Relaxed point defects in Ni8Pd3As4 (Fm-3m)

Each is one defect in a periodic cell, named by the atoms that it adds and removes. Nearby atoms may have rearranged, and its site needn't be the most stable one. Unless it was free, the lattice is the bulk crystal's, which may come from another functional.

One interstitial C atom (As16CNi32Pd12), relaxed in r2SCAN with the lattice free:
61
Lattice="-5.7217 0.0569 5.7217 5.7381 0 5.7381 -0.0572 11.475 0.0572" pbc="T T T"
Ni 1.288 1.334 1.398
Pd 0.044 5.635 2.441
As -0.004 2.868 2.877
As 0.066 8.577 2.944
Pd -0.056 11.402 3.369
Ni 1.955 9.576 3.778
Ni 1.839 1.861 3.895
Ni -1.892 1.988 3.862
Ni -1.938 9.728 4.021
Ni -1.275 7.155 4.342
Ni 4.335 1.334 4.446
Ni 1.31 4.334 4.423
Ni -1.412 4.448 4.427
Ni 1.339 7.052 4.395
As 0.033 0.101 5.701
As 2.857 2.868 5.738
Pd 3.293 5.635 5.69
As -0.015 5.756 5.748
Pd -3.381 5.903 5.662
As 2.79 8.577 5.668
Pd 0.015 9.168 5.718
Pd -2.378 0.142 5.809
Pd -0.078 2.48 5.812
As -2.88 2.92 5.755
Pd 5.675 3.289 5.797
As 5.671 5.668 5.8
As -2.92 8.63 5.824
Pd 2.364 11.402 5.789
As 5.621 11.464 5.85
Ni 1.391 7.155 7.009
Ni 1.306 4.448 7.146
Ni -1.389 4.519 7.123
Ni -1.326 7.173 7.059
Ni -4.442 10.139 7.071
Ni 4.312 1.271 7.159
Ni 4.277 9.86 7.195
Ni 3.953 7.394 7.519
Ni 1.872 1.988 7.626
Ni -3.825 3.868 7.633
Ni -1.982 2.057 7.716
Ni 3.79 3.8 7.682
Ni -3.818 7.654 7.689
Ni -1.93 9.638 7.663
Ni 1.712 9.728 7.672
Pd -0.076 0.142 8.112
C 3.164 8.835 8.308
As -2.839 0.092 8.573
As -0.022 2.92 8.614
As -2.87 5.749 8.604
As 2.76 0.173 8.711
As 2.816 5.678 8.656
As -0.09 8.63 8.654
Pd 0.071 5.903 9.115
Ni 2.072 7.849 9.399
Ni 1.848 3.838 9.624
Ni -1.9 3.868 9.558
Ni -1.956 7.654 9.552
Ni 1.306 1.422 10.165
Ni -1.337 10.139 10.176
Ni 1.298 10.278 10.174
Pd 0.114 8.118 11.358

One interstitial B atom (As32BNi64Pd24), relaxed in r2SCAN with the lattice free:
121
Lattice="0 -0.0414 -11.4336 11.4133 0 0 0 -11.4336 -0.0414" pbc="T T T"
As 8.538 -8.618 -11.453
As 2.912 -8.61 -11.402
Pd 11.313 -8.171 -11.402
As 5.713 -5.749 -11.447
Pd 0.02 -3.387 -11.435
As 2.835 -2.889 -11.433
As 8.576 -2.901 -11.44
As 5.685 -0.095 -11.387
Pd 8.075 -0.053 -11.429
Pd 2.439 -5.604 -11.302
Ni 1.342 -10.108 -10.162
Ni 10.061 -10.169 -10.126
Ni 4.382 -7.107 -10.122
Ni 7.052 -7.116 -10.145
Ni 4.436 -4.363 -10.061
Ni 7.094 -4.427 -10.125
Ni 10.097 -1.385 -10.097
Ni 1.369 -1.346 -10.136
Ni 7.611 -9.568 -9.556
Ni 3.845 -1.881 -9.601
Ni 3.811 -9.588 -9.523
Ni 1.896 -7.656 -9.548
Ni 9.482 -7.672 -9.529
Ni 1.942 -3.779 -9.477
Ni 9.521 -3.847 -9.545
Ni 7.618 -1.955 -9.527
Pd 5.745 -11.446 -9.059
Pd 0.02 -5.737 -9.085
As 5.719 -8.609 -8.611
As 11.401 -8.609 -8.611
As 2.835 -5.735 -8.587
As 8.576 -5.741 -8.6
As 5.708 -2.892 -8.59
As 11.407 -2.892 -8.59
As 2.835 -0.049 -8.593
As 8.576 -0.042 -8.581
Pd 5.745 -5.772 -8.162
Pd 0.02 -0.047 -8.095
Ni 1.896 -9.562 -7.674
Ni 9.482 -9.546 -7.693
Ni 3.811 -7.629 -7.698
Ni 7.611 -7.649 -7.666
Ni 7.618 -3.829 -7.653
Ni 1.942 -2.005 -7.703
Ni 3.845 -3.903 -7.579
Ni 9.521 -1.937 -7.635
Ni 4.382 -10.111 -7.099
Ni 7.052 -10.102 -7.077
Ni 1.342 -7.109 -7.059
Ni 10.061 -7.049 -7.096
Ni 10.097 -4.399 -7.083
Ni 4.436 -1.421 -7.119
Ni 7.094 -1.357 -7.055
Ni 1.369 -4.437 -7.045
Pd 2.439 -0.18 -5.878
Pd 11.313 -9.047 -5.82
As 2.912 -8.608 -5.82
As 8.538 -8.6 -5.769
As 5.685 -5.689 -5.793
Pd 8.075 -5.731 -5.751
As 0.061 -11.427 -5.733
Pd 9.069 -11.444 -5.75
Pd 5.689 -8.089 -5.741
As 0.019 -5.765 -5.717
Pd 5.745 -3.32 -5.71
As 2.835 -2.895 -5.748
As 8.576 -2.882 -5.741
Pd 0.02 -2.397 -5.745
As 5.714 -0.035 -5.733
Pd 3.299 -5.833 -5.649
Ni 4.309 -10.144 -4.45
Ni 7.004 -10.101 -4.407
Ni 10.06 -7.073 -4.409
Ni 1.342 -4.423 -4.373
Ni 10.061 -4.386 -4.433
Ni 4.382 -1.36 -4.375
Ni 7.052 -1.338 -4.366
Ni 1.762 -9.857 -4.163
Ni 1.335 -7.268 -4.214
Ni 9.449 -9.546 -3.852
Ni 7.621 -7.627 -3.855
Ni 3.811 -3.784 -3.853
Ni 3.792 -7.679 -3.803
Ni 7.611 -3.816 -3.833
Ni 9.482 -1.953 -3.81
Ni 1.896 -1.934 -3.826
Pd 5.689 -5.741 -3.393
Pd 11.313 -0.08 -3.311
B 2.312 -8.588 -2.894
As 5.75 -8.588 -2.894
As 11.301 -8.588 -2.894
As 2.912 -5.662 -2.874
As 8.538 -5.714 -2.882
As 5.719 -2.871 -2.873
As 11.401 -2.871 -2.873
As 2.912 -0.08 -2.872
As 8.538 -0.029 -2.864
Pd 5.689 -11.435 -2.395
Pd 11.313 -5.662 -2.435
Ni 3.792 -9.497 -1.985
Ni 7.621 -9.549 -1.933
Ni 9.449 -7.63 -1.936
Ni 1.896 -3.808 -1.92
Ni 9.482 -3.789 -1.936
Ni 3.811 -1.959 -1.894
Ni 7.611 -1.926 -1.914
Ni 1.335 -9.908 -1.574
Ni 1.762 -7.319 -1.625
Ni 10.06 -10.103 -1.379
Ni 7.004 -7.075 -1.381
Ni 4.382 -4.383 -1.371
Ni 7.052 -4.405 -1.38
Ni 1.342 -1.32 -1.374
Ni 4.309 -7.032 -1.338
Ni 10.061 -1.357 -1.313
As 0.019 -11.411 -0.071
Pd 3.299 -11.343 -0.139
As 0.062 -5.749 -0.055
Pd 5.689 -9.087 -0.047
Pd 9.069 -5.732 -0.038
Pd 5.745 -2.423 -0.036

One interstitial He atom (As32HeNi64Pd24), relaxed in r2SCAN with the lattice free:
121
Lattice="0 0 -11.4263 11.4263 0 0 0 -11.4263 0" pbc="T T T"
Pd 7.987 -11.417 -11.417
As 11.42 -11.42 -11.42
Pd 5.723 -9.153 -11.417
As 8.57 -8.57 -11.419
Pd 11.417 -7.987 -11.417
As 5.719 -5.719 -11.42
Pd 9.153 -5.723 -11.417
Pd 3.204 -11.311 -11.311
Pd 2.51 -5.828 -11.311
Pd 11.311 -3.204 -11.311
Pd 5.828 -2.51 -11.311
Ni 10.072 -10.072 -10.072
Ni 7.068 -7.068 -10.072
Ni 1.246 -10.045 -10.045
Ni 4.467 -7.095 -10.045
Ni 7.095 -4.467 -10.045
Ni 4.407 -4.407 -10.022
Ni 1.307 -1.307 -10.022
Ni 10.045 -1.246 -10.045
Ni 3.771 -9.493 -9.493
Ni 7.634 -9.506 -9.506
Ni 1.943 -7.647 -9.493
Ni 9.506 -7.634 -9.506
Ni 1.935 -3.779 -9.549
Ni 9.493 -3.771 -9.493
Ni 3.779 -1.935 -9.549
Ni 7.647 -1.943 -9.493
Pd 5.723 -11.417 -9.153
Pd 11.417 -5.723 -9.153
As 8.57 -11.419 -8.57
As 5.721 -8.57 -8.57
As 11.419 -8.57 -8.57
As 2.857 -5.71 -8.57
As 8.57 -5.721 -8.57
As 0.003 -2.857 -8.57
As 5.71 -2.857 -8.57
As 2.857 -0.003 -8.57
Pd 11.417 -11.417 -7.987
Pd 5.723 -5.723 -7.987
Ni 1.943 -9.493 -7.647
Ni 9.506 -9.506 -7.634
Ni 3.771 -7.647 -7.647
Ni 7.634 -7.634 -7.634
Ni 3.779 -3.779 -7.59
Ni 7.647 -3.771 -7.647
Ni 1.935 -1.935 -7.59
Ni 9.493 -1.943 -7.647
Ni 7.068 -10.072 -7.068
Ni 4.467 -10.045 -7.095
Ni 1.246 -7.095 -7.095
Ni 10.072 -7.068 -7.068
Ni 10.045 -4.467 -7.095
Ni 1.307 -4.407 -7.118
Ni 4.407 -1.307 -7.118
Ni 7.095 -1.246 -7.095
Pd 2.51 -11.311 -5.828
Pd 3.204 -5.828 -5.828
Pd 5.828 -3.204 -5.828
Pd 11.311 -2.51 -5.828
As 5.719 -11.42 -5.719
Pd 9.153 -11.417 -5.723
Pd 11.417 -9.153 -5.723
As 2.857 -8.57 -5.71
As 8.57 -8.57 -5.721
Pd 5.723 -7.987 -5.723
Pd 7.987 -5.723 -5.723
As 11.42 -5.719 -5.719
As 2.857 -2.857 -5.655
As 8.57 -2.857 -5.71
As 5.572 -5.572 -5.572
As 0.141 -0.141 -5.572
Ni 7.095 -10.045 -4.467
Ni 10.045 -7.095 -4.467
Ni 4.407 -10.022 -4.407
Ni 1.307 -7.118 -4.407
Ni 10.022 -4.407 -4.407
Ni 7.118 -1.307 -4.407
Ni 1.368 -4.345 -4.345
Ni 4.345 -1.368 -4.345
Ni 4.129 -4.129 -4.129
Ni 1.584 -1.584 -4.129
Ni 1.935 -9.549 -3.779
Ni 9.493 -9.493 -3.771
Ni 3.779 -7.59 -3.779
Ni 7.647 -7.647 -3.771
Ni 7.59 -3.779 -3.779
Ni 9.549 -1.935 -3.779
Pd 11.311 -11.311 -3.204
Pd 5.828 -5.828 -3.204
As 0.003 -8.57 -2.857
As 5.71 -8.57 -2.857
As 2.857 -5.655 -2.857
As 8.57 -5.71 -2.857
As 0.058 -2.857 -2.857
He 2.857 -2.857 -2.857
As 5.655 -2.857 -2.857
As 2.857 -0.058 -2.857
As 8.57 -0.003 -2.857
Pd 5.828 -11.311 -2.51
Pd 11.311 -5.828 -2.51
Ni 3.779 -9.549 -1.935
Ni 7.647 -9.493 -1.943
Ni 1.935 -7.59 -1.935
Ni 9.493 -7.647 -1.943
Ni 9.549 -3.779 -1.935
Ni 7.59 -1.935 -1.935
Ni 1.584 -4.129 -1.584
Ni 4.129 -1.584 -1.584
Ni 4.345 -4.345 -1.368
Ni 1.368 -1.368 -1.368
Ni 1.307 -10.022 -1.307
Ni 4.407 -7.118 -1.307
Ni 7.118 -4.407 -1.307
Ni 10.022 -1.307 -1.307
Ni 10.045 -10.045 -1.246
Ni 7.095 -7.095 -1.246
As 0.141 -5.572 -0.141
As 2.857 -2.857 -0.058
As 5.572 -0.141 -0.141
As 2.857 -8.57 -0.003
As 8.57 -2.857 -0.003

One interstitial Zn atom (As32Ni64Pd24Zn), relaxed in r2SCAN with the lattice free:
121
Lattice="0 0 -11.4406 11.4406 0 0 0 -11.4406 0" pbc="T T T"
As 2.862 -8.581 -11.437
As 8.582 -8.581 -11.434
As 8.582 -2.861 -11.437
Pd 3.242 -11.319 -11.324
Pd 2.482 -5.844 -11.324
Pd 11.319 -3.241 -11.324
Pd 5.844 -2.481 -11.324
Ni 1.263 -10.067 -10.073
Ni 10.088 -10.087 -10.092
Ni 4.46 -7.095 -10.073
Ni 7.076 -7.075 -10.092
Ni 7.096 -4.459 -10.073
Ni 4.396 -4.395 -10.081
Ni 1.327 -1.327 -10.081
Ni 10.068 -1.263 -10.073
Ni 3.789 -9.501 -9.506
Ni 7.638 -9.525 -9.531
Ni 1.934 -7.661 -9.506
Ni 9.526 -7.637 -9.531
Ni 1.92 -3.802 -9.537
Ni 9.502 -3.789 -9.506
Ni 3.803 -1.92 -9.537
Ni 7.662 -1.933 -9.506
Pd 5.726 -11.437 -9.134
Pd 11.437 -5.726 -9.134
As 2.862 -11.432 -8.587
As 8.582 -11.429 -8.587
As 5.734 -8.581 -8.587
As 11.429 -8.581 -8.587
As 2.862 -5.731 -8.587
As 8.582 -5.734 -8.587
As 5.731 -2.861 -8.587
As 11.433 -2.861 -8.587
Pd 11.437 -11.437 -8.04
Pd 5.726 -5.726 -8.04
Ni 1.934 -9.501 -7.667
Ni 3.789 -7.661 -7.667
Ni 7.662 -3.789 -7.667
Ni 9.502 -1.933 -7.667
Ni 9.526 -9.525 -7.643
Ni 7.638 -7.637 -7.643
Ni 3.803 -3.802 -7.637
Ni 1.92 -1.92 -7.637
Ni 4.46 -10.067 -7.101
Ni 7.076 -10.087 -7.081
Ni 1.263 -7.095 -7.101
Ni 10.088 -7.075 -7.081
Ni 10.068 -4.459 -7.101
Ni 1.327 -4.395 -7.092
Ni 4.396 -1.327 -7.092
Ni 7.096 -1.263 -7.101
Pd 2.482 -11.319 -5.849
Pd 3.242 -5.844 -5.849
Pd 5.844 -3.241 -5.849
Pd 11.319 -2.481 -5.849
Pd 9.129 -11.437 -5.731
Pd 11.437 -9.128 -5.731
As 2.862 -8.581 -5.736
As 8.582 -8.581 -5.739
Pd 5.726 -8.034 -5.731
As 0 -5.723 -5.728
Pd 8.035 -5.726 -5.731
As 2.862 -2.861 -5.731
As 8.582 -2.861 -5.736
As 5.723 0.001 -5.728
As 5.624 -5.624 -5.629
As 0.099 -0.098 -5.629
Ni 7.096 -10.067 -4.465
Ni 10.068 -7.095 -4.465
Ni 4.396 -10.076 -4.401
Ni 1.327 -7.087 -4.401
Ni 10.076 -4.395 -4.401
Ni 7.087 -1.327 -4.401
Ni 1.405 -4.318 -4.323
Ni 4.318 -1.404 -4.323
Ni 4.159 -4.158 -4.164
Ni 1.564 -1.564 -4.164
Ni 1.92 -9.531 -3.808
Ni 9.502 -9.501 -3.794
Ni 7.662 -7.661 -3.794
Ni 3.803 -7.631 -3.808
Ni 7.632 -3.802 -3.808
Ni 9.532 -1.92 -3.808
Pd 11.319 -11.319 -3.246
Pd 5.844 -5.844 -3.246
As 2.862 -11.437 -2.866
As 8.582 -11.432 -2.866
As 5.731 -8.581 -2.866
As 11.433 -8.581 -2.866
As 2.862 -5.725 -2.866
As 8.582 -5.731 -2.866
Zn 2.862 -2.861 -2.866
As 5.726 -2.861 -2.866
As 11.438 -2.861 -2.866
Pd 5.844 -11.319 -2.486
Pd 11.319 -5.844 -2.486
Ni 3.803 -9.531 -1.925
Ni 7.662 -9.501 -1.939
Ni 9.502 -7.661 -1.939
Ni 1.92 -7.631 -1.925
Ni 9.532 -3.802 -1.925
Ni 7.632 -1.92 -1.925
Ni 1.564 -4.158 -1.569
Ni 4.159 -1.564 -1.569
Ni 4.318 -4.318 -1.41
Ni 1.405 -1.404 -1.41
Ni 1.327 -10.076 -1.332
Ni 10.068 -10.067 -1.268
Ni 4.396 -7.087 -1.332
Ni 7.096 -7.095 -1.268
Ni 7.087 -4.395 -1.332
Ni 10.076 -1.327 -1.332
As 0.099 -5.624 -0.104
As 5.624 -0.098 -0.104
Pd 8.035 -11.437 -0.002
Pd 5.726 -9.128 -0.002
Pd 11.437 -8.034 -0.002
As 5.723 -5.723 -0.005
Pd 9.129 -5.726 -0.002
As 2.862 -2.861 -0.002
As 0 0.001 -0.005

One interstitial N atom (As32NNi64Pd24), relaxed in r2SCAN with the lattice free:
121
Lattice="0.0001 -0.0336 -11.4237 11.4693 0.0001 -0.0001 -0.0001 -11.4237 -0.0336" pbc="T T T"
Pd 5.758 -9.106 -11.425
As 2.974 -8.618 -11.42
As 8.523 -8.636 -11.415
Pd 0.013 -8.201 -11.417
Pd 2.399 -5.654 -11.361
As 5.746 -5.714 -11.421
Pd 0.016 -3.419 -11.415
As 8.65 -2.887 -11.427
As 5.711 -0.083 -11.382
Pd 9.072 -5.597 -11.304
Ni 1.362 -10.131 -10.106
Ni 10.131 -10.143 -10.103
Ni 4.395 -7.081 -10.124
Ni 7.098 -7.082 -10.128
Ni 4.41 -4.368 -10.075
Ni 7.057 -4.359 -10.065
Ni 1.353 -1.357 -10.107
Ni 10.15 -1.347 -10.117
Ni 1.922 -7.664 -9.566
Ni 9.566 -7.659 -9.562
Ni 3.853 -1.889 -9.576
Ni 7.642 -1.902 -9.562
Ni 3.823 -9.558 -9.506
Ni 7.67 -9.556 -9.499
Ni 1.958 -3.783 -9.49
Ni 9.539 -3.767 -9.474
Pd 0.015 -5.708 -9.126
Pd 5.749 -11.414 -9.05
As 0.008 -8.59 -8.603
As 5.745 -8.59 -8.603
As 2.841 -5.725 -8.603
As 8.65 -5.719 -8.595
As 0.02 -2.878 -8.586
As 5.737 -2.879 -8.585
As 2.842 -0.032 -8.569
As 8.65 -0.038 -8.577
Pd 5.749 -5.767 -8.155
Pd 0.016 -0.049 -8.046
Ni 3.822 -7.623 -7.699
Ni 7.671 -7.625 -7.707
Ni 1.958 -1.974 -7.682
Ni 9.539 -1.99 -7.698
Ni 1.922 -9.517 -7.64
Ni 9.566 -9.522 -7.643
Ni 3.853 -3.868 -7.596
Ni 7.642 -3.855 -7.609
Ni 4.394 -10.1 -7.082
Ni 7.098 -10.1 -7.077
Ni 1.362 -7.049 -7.099
Ni 10.131 -7.037 -7.103
Ni 1.352 -4.4 -7.064
Ni 10.15 -4.41 -7.055
Ni 4.41 -1.389 -7.096
Ni 7.057 -1.399 -7.105
Pd 9.072 -0.16 -5.867
Pd 0.013 -8.979 -5.788
As 2.974 -8.564 -5.785
As 8.524 -8.545 -5.791
Pd 5.758 -8.076 -5.782
As 5.71 -5.675 -5.789
Pd 0.015 -2.338 -5.757
Pd 2.399 -0.104 -5.811
As 5.746 -0.043 -5.75
As 11.46 -11.341 -5.658
As 0.039 -5.76 -5.704
Pd 3.326 -5.771 -5.693
Pd 8.109 -5.747 -5.718
Pd 5.749 -3.31 -5.697
As 2.841 -2.861 -5.739
As 8.65 -2.87 -5.745
Ni 4.43 -10.112 -4.43
Ni 7.056 -10.111 -4.428
Ni 10.061 -7.056 -4.408
Ni 1.362 -4.365 -4.415
Ni 10.131 -4.362 -4.427
Ni 4.395 -1.341 -4.383
Ni 7.098 -1.336 -4.383
Ni 1.42 -7.179 -4.285
Ni 9.497 -9.793 -4.11
Ni 1.992 -9.703 -4.02
Ni 3.905 -7.631 -3.833
Ni 7.651 -7.648 -3.817
Ni 3.822 -3.765 -3.841
Ni 7.671 -3.758 -3.839
Ni 1.922 -1.899 -3.801
Ni 9.566 -1.902 -3.805
Pd 5.758 -5.682 -3.389
Pd 0.013 -0.047 -3.263
N 1.145 -8.573 -2.891
As 5.765 -8.574 -2.891
As 10.819 -8.574 -2.891
As 2.974 -5.68 -2.9
As 8.524 -5.674 -2.92
As 0.008 -2.862 -2.874
As 5.745 -2.862 -2.874
As 2.974 -0.044 -2.847
As 8.523 -0.05 -2.828
Pd 0.013 -5.676 -2.485
Pd 5.758 -0.039 -2.358
Ni 3.903 -9.514 -1.95
Ni 7.652 -9.499 -1.966
Ni 1.922 -3.825 -1.947
Ni 9.566 -3.822 -1.943
Ni 3.823 -1.958 -1.907
Ni 7.67 -1.965 -1.909
Ni 1.992 -7.444 -1.761
Ni 9.497 -7.354 -1.671
Ni 1.419 -9.968 -1.496
Ni 10.061 -10.091 -1.373
Ni 4.43 -7.034 -1.352
Ni 7.056 -7.036 -1.354
Ni 4.394 -4.382 -1.364
Ni 7.098 -4.387 -1.364
Ni 1.362 -1.358 -1.333
Ni 10.131 -1.362 -1.321
As 0.039 -11.387 -0.077
Pd 3.326 -11.376 -0.089
Pd 8.109 -11.4 -0.064
As 11.46 -5.806 -0.124
Pd 5.749 -2.415 -0.05
As 2.841 -2.862 -0.009
